Relaxed structures: Fr2TlTaO4

One point defect at a time was put into Fr2TlTaO4: O vacancy (5-fold site); Tl vacancy; Fr vacancy. The perfect cell has 32 atoms. Its lattice was held, and the atoms relaxed.

Fr2TlTaO4 (Imm2), relaxed in PBEsol:
{"group": "Imm2", "cell": {"a": 6.386, "b": 8.846, "c": 7.058}, "sites": [["Fr", "4d", 0, 0.2522, 0.9943], ["O", "4c", 0.2394, 0.5, 0.2908], ["O", "4d", 0, 0.3268, 0.5885], ["Ta", "2b", 0, 0.5, 0.4426], ["Tl", "2a", 0, 0, 0.5468]]}

Fr2TlTaO4 (Imm2), relaxed in r2SCAN+D3(BJ):
{"group": "Imm2", "cell": {"a": 6.397, "b": 8.941, "c": 7.01}, "sites": [["Fr", "4d", 0, 0.251, 0.9996], ["O", "4c", 0.2386, 0.5, 0.2885], ["O", "4d", 0, 0.3286, 0.5877], ["Ta", "2b", 0, 0.5, 0.4418], ["Tl", "2a", 0, 0, 0.5432]]}

A neutral O vacancy (5-fold site) in Fr2TlTaO4 (Imm2), 32-atom cell, relaxed in r2SCAN+D3(BJ):
31
Lattice="6.3975 0 7.0102 6.3975 0 -7.0102 -6.3975 8.9415 0" pbc="T T T"
Tl 6.8 0 -4.156
O 6.524 3.021 -4.229
O 0.127 5.92 -4.229
Fr 3.297 2.136 -3.467
Fr 3.247 6.634 -3.451
Ta 0.045 4.457 -3.12
Ta 6.443 4.484 -3.12
O 4.914 4.35 -2.048
O 1.557 4.436 -2.026
O 9.54 1.532 -0.6
O 3.142 7.409 -0.6
O 2.933 1.558 -0.488
O -3.464 7.384 -0.488
Tl 3.18 4.332 -0.294
Fr -0.165 2.33 -0.073
Fr 6.233 6.611 -0.073
Fr 6.426 2.217 0.026
Fr 0.029 6.725 0.026
Ta 9.582 0 0.417
Ta 3.12 0 0.452
O 11.163 0 1.407
O 4.576 0 1.583
O 8.089 0 1.55
O 6.378 2.875 2.944
O -0.02 6.067 2.944
Tl 6.391 0 3.259
Fr 3.297 6.805 3.544
Fr 3.247 2.308 3.559
O 1.557 4.505 4.985
O 4.914 4.592 4.962
Tl 3.18 4.609 6.716

A neutral Tl vacancy in Fr2TlTaO4 (Imm2), 32-atom cell, spin-polarized, relaxed in HSE06:
{"group": "Fmm2", "cell": {"a": 12.833, "b": 18.594, "c": 14.257}, "sites": [["Fr", "8c", 0, 0.1137, 0.0131], ["Fr", "8c", 0, 0.1429, 0.5182], ["Fr", "16e", 0.2197, 0.121, 0.2496], ["O", "8c", 0, 0.1281, 0.7396], ["O", "8c", 0, 0.2169, 0.1801], ["O", "8d", 0.1231, 0, 0.6138], ["O", "8d", 0.1458, 0, 0.0894], ["O", "16e", 0.1183, 0.2421, 0.8522], ["O", "16e", 0.222, 0.0826, 0.4528], ["Ta", "8c", 0, 0.2233, 0.7812], ["Ta", "8d", 0.2309, 0, 0.5242], ["Tl", "4a", 0, 0, 0.7216], ["Tl", "8b", 0.25, 0.25, 0.4702]]}

A neutral Tl vacancy in Fr2TlTaO4 (Imm2), 32-atom cell, spin-polarized, relaxed in r2SCAN:
{"group": "Fmm2", "cell": {"a": 12.85, "b": 18.052, "c": 14.175}, "sites": [["Fr", "8c", 0, 0.1149, 0.0115], ["Fr", "8c", 0, 0.1418, 0.5154], ["Fr", "16e", 0.2229, 0.1217, 0.2481], ["O", "8c", 0, 0.1299, 0.7334], ["O", "8c", 0, 0.2088, 0.1841], ["O", "8d", 0.1222, 0, 0.6113], ["O", "8d", 0.1457, 0, 0.0918], ["O", "16e", 0.1184, 0.2429, 0.8545], ["O", "16e", 0.2261, 0.0856, 0.4524], ["Ta", "8c", 0, 0.2261, 0.7824], ["Ta", "8d", 0.2327, 0, 0.5241], ["Tl", "4a", 0, 0, 0.7233], ["Tl", "8b", 0.25, 0.25, 0.4743]]}

A neutral Tl vacancy in Fr2TlTaO4 (Imm2), 32-atom cell, spin-polarized, relaxed in r2SCAN+D3(BJ):
{"group": "Fmm2", "cell": {"a": 12.795, "b": 17.883, "c": 14.02}, "sites": [["Fr", "8c", 0, 0.1147, 0.0091], ["Fr", "8c", 0, 0.1412, 0.5144], ["Fr", "16e", 0.2245, 0.1223, 0.2466], ["O", "8c", 0, 0.1298, 0.7342], ["O", "8c", 0, 0.2081, 0.1821], ["O", "8d", 0.1224, 0, 0.6122], ["O", "8d", 0.1446, 0, 0.093], ["O", "16e", 0.1187, 0.2445, 0.8552], ["O", "16e", 0.2276, 0.0866, 0.4521], ["Ta", "8c", 0, 0.2273, 0.7825], ["Ta", "8d", 0.2335, 0, 0.5243], ["Tl", "4a", 0, 0, 0.7262], ["Tl", "8b", 0.25, 0.25, 0.4773]]}
